Relaxed surfaces of V5Ga2C3 (R-3m)

Miller indices refer to the conventional cell with roughly a = 2.9 Å, c = 45.2 Å. A slab's termination, or an adsorbate's site, needn't be the most stable one. Unless it was free, the lattice is the bulk crystal's, which may come from another functional.

A (0001) slab (3 C, 2 Ga and 5 V atoms), relaxed in PBEsol with the first 3 atoms held:
10
Lattice="2.8989 0 0 -1.4494 2.5105 0 0 0 27.587" pbc="T T F"
V 0 0 11.557
Ga 0 1.674 13.647
V 0 0 15.746
Ga 0 0 7.265
V 0 1.674 9.368
C 1.449 0.837 10.463
C 1.449 0.837 16.8
V 0 1.674 18.007
C 0 0 19.267
V 1.449 0.837 20.242

A (01-12) slab (15 C, 10 Ga and 25 V atoms), relaxed in PBEsol:
50
Lattice="2.8989 0 0 0 15.2178 0 0 0 28.5683" pbc="T T F"
Ga 0 4.304 7.387
V 1.449 2.19 8.125
C 0 0.956 8.525
V 1.449 6.219 8.537
C 0 7.381 9.187
V 1.449 15.006 9.412
Ga 1.449 4.054 9.894
C 0 13.614 9.911
V 1.449 8.261 10.229
V 0 1.879 10.408
V 1.449 12.563 10.691
V 0 6.073 10.868
C 1.449 0.736 11.126
Ga 0 10.344 11.126
C 1.449 7.079 11.807
V 0 14.681 11.838
Ga 0 3.792 12.292
C 1.449 13.368 12.466
V 0 8.064 12.749
V 1.449 1.628 12.891
V 0 12.212 13.185
V 1.449 5.791 13.326
C 0 0.483 13.604
Ga 1.449 10.048 13.725
C 0 6.781 14.284
V 1.449 14.389 14.284
Ga 1.449 3.513 14.843
C 0 13.078 14.964
V 1.449 7.771 15.242
V 0 1.35 15.384
V 1.449 11.933 15.677
V 0 5.497 15.819
C 1.449 0.193 16.102
Ga 0 9.769 16.277
V 0 14.098 16.73
C 1.449 6.482 16.761
Ga 0 3.217 17.442
C 1.449 12.826 17.442
V 0 7.488 17.701
V 1.449 0.998 17.877
V 0 11.682 18.16
V 1.449 5.3 18.34
Ga 1.449 9.508 18.674
C 0 15.165 18.657
V 1.449 13.773 19.157
C 0 6.18 19.381
V 1.449 7.342 20.031
C 0 12.605 20.043
V 1.449 11.372 20.444
Ga 0 9.257 21.181

A (01-15) slab (15 C, 10 Ga and 25 V atoms), relaxed in PBEsol with the first 20 atoms held:
50
Lattice="2.8989 0 0 1.4494 15.6935 0 0 0 27.7985" pbc="T T F"
V 1.449 11.71 11.957
Ga 2.899 2.882 12.119
C 1.449 6.173 12.161
Ga 2.899 9.465 12.204
V 1.449 0.636 12.366
C 1.449 15.085 12.89
V 2.899 7.005 13.26
V 2.899 13.686 13.371
V 1.449 4.673 13.483
C 1.449 12.286 13.852
V 2.899 11.041 14.376
Ga 1.449 2.213 14.539
C 2.899 5.504 14.581
Ga 1.449 8.796 14.623
V 1.449 15.661 14.786
C 2.899 14.416 15.31
V 1.449 6.335 15.679
V 1.449 13.016 15.791
V 2.899 4.004 15.902
C 2.899 11.616 16.272
Ga 2.899 4.137 7.364
V 1.449 1.923 7.755
C 2.899 0.643 7.958
V 2.899 15.045 8.648
V 1.449 5.86 8.796
C 1.449 13.584 8.918
V 2.899 12.439 9.541
C 2.899 6.889 9.626
Ga 1.449 10.148 9.746
Ga 1.449 3.5 9.79
V 2.899 1.268 9.964
C 1.449 0.022 10.486
V 1.449 7.631 10.769
V 1.449 14.347 10.994
V 2.899 5.331 11.086
C 2.899 12.953 11.423
V 1.449 10.375 16.81
C 1.449 4.843 16.991
Ga 2.899 1.486 17.073
Ga 2.899 8.097 17.06
V 2.899 14.93 17.201
C 1.449 13.777 17.819
V 2.899 5.67 18.123
V 2.899 12.32 18.099
V 1.449 3.377 18.3
C 1.449 11.041 18.803
V 2.899 9.767 19.03
C 2.899 4.039 19.495
Ga 1.449 7.599 19.524
V 1.449 5.081 20.245

A (10-11) slab (15 C, 10 Ga and 25 V atoms), relaxed in PBEsol with the first 25 atoms held:
50
Lattice="2.8989 0 0 -1.4494 15.1486 0 0 0 29.1322" pbc="T T F"
V 1.449 0.139 11.584
Ga 0 10.915 11.826
V 0 6.644 12.062
V 0 2.462 12.293
C 1.449 14.114 12.487
C 1.449 7.782 12.837
C 1.449 1.45 13.187
V 0 13.103 13.381
V 0 8.921 13.612
Ga 0 4.65 13.848
V 0 0.277 14.09
Ga 1.449 11.053 14.332
V 1.449 6.783 14.569
V 1.449 2.601 14.8
C 0 14.253 14.993
C 0 7.921 15.344
C 0 1.589 15.694
V 1.449 13.241 15.887
V 1.449 9.059 16.119
Ga 1.449 4.789 16.355
V 1.449 0.416 16.597
Ga 0 11.192 16.839
V 0 6.921 17.075
V 0 2.74 17.307
C 1.449 14.392 17.5
V 0 2.152 7.561
C 1.449 1.017 8.099
Ga 0 4.489 8.788
V 0 0.031 9.199
V 1.449 2.306 9.746
V 1.449 6.503 9.739
C 0 13.89 9.918
C 0 7.738 10.22
C 0 1.302 10.687
V 1.449 13.003 10.879
V 1.449 8.745 11.126
Ga 1.449 4.461 11.308
C 1.449 8.043 17.84
C 1.449 1.804 18.262
V 0 13.396 18.393
V 0 9.183 18.607
Ga 0 4.928 18.902
V 0 0.521 18.992
Ga 1.449 11.335 19.255
V 1.449 7.111 19.585
C 0 14.652 20.071
C 0 8.142 20.47
V 1.449 13.501 20.674
V 1.449 9.4 20.929
Ga 0 11.503 21.734

A (01-18) slab (15 C, 10 Ga and 25 V atoms), relaxed in PBEsol:
50
Lattice="2.8989 0 0 0 16.5408 0 0 0 26.1586" pbc="T T F"
V 0 0.33 7.482
Ga 0 14.288 7.916
C 0 10.792 8.11
V 1.449 12.081 8.075
C 1.449 1.23 8.367
V 1.449 9.427 8.623
C 0 7.95 8.673
Ga 0 4.454 8.959
V 1.449 6.727 9.118
V 0 1.784 9.613
V 1.449 15.994 9.552
V 0 11.162 10.181
Ga 1.449 13.45 10.272
C 1.449 9.848 10.533
C 0 0.148 10.764
V 0 8.415 10.835
C 1.449 6.97 11.05
Ga 1.449 3.407 11.215
V 0 5.658 11.404
V 0 15.017 11.874
V 1.449 0.804 11.97
V 1.449 10.17 12.482
Ga 0 12.415 12.565
C 0 8.855 12.815
V 1.449 7.396 13.079
C 1.449 15.667 13.079
C 0 5.937 13.343
Ga 0 2.377 13.594
V 1.449 4.622 13.676
V 1.449 13.988 14.189
V 0 16.316 14.284
V 0 9.134 14.754
Ga 1.449 11.385 14.943
C 1.449 7.823 15.108
V 0 6.377 15.324
C 0 14.644 15.395
C 1.449 4.944 15.625
Ga 1.449 1.343 15.886
V 0 3.63 15.978
V 0 13.008 16.546
V 1.449 15.339 16.606
V 1.449 8.065 17.04
Ga 0 10.338 17.2
V 1.449 5.365 17.536
C 0 6.842 17.486
C 1.449 13.562 17.791
C 0 4.001 18.049
V 1.449 2.711 18.084
Ga 0 0.505 18.243
V 0 14.463 18.677
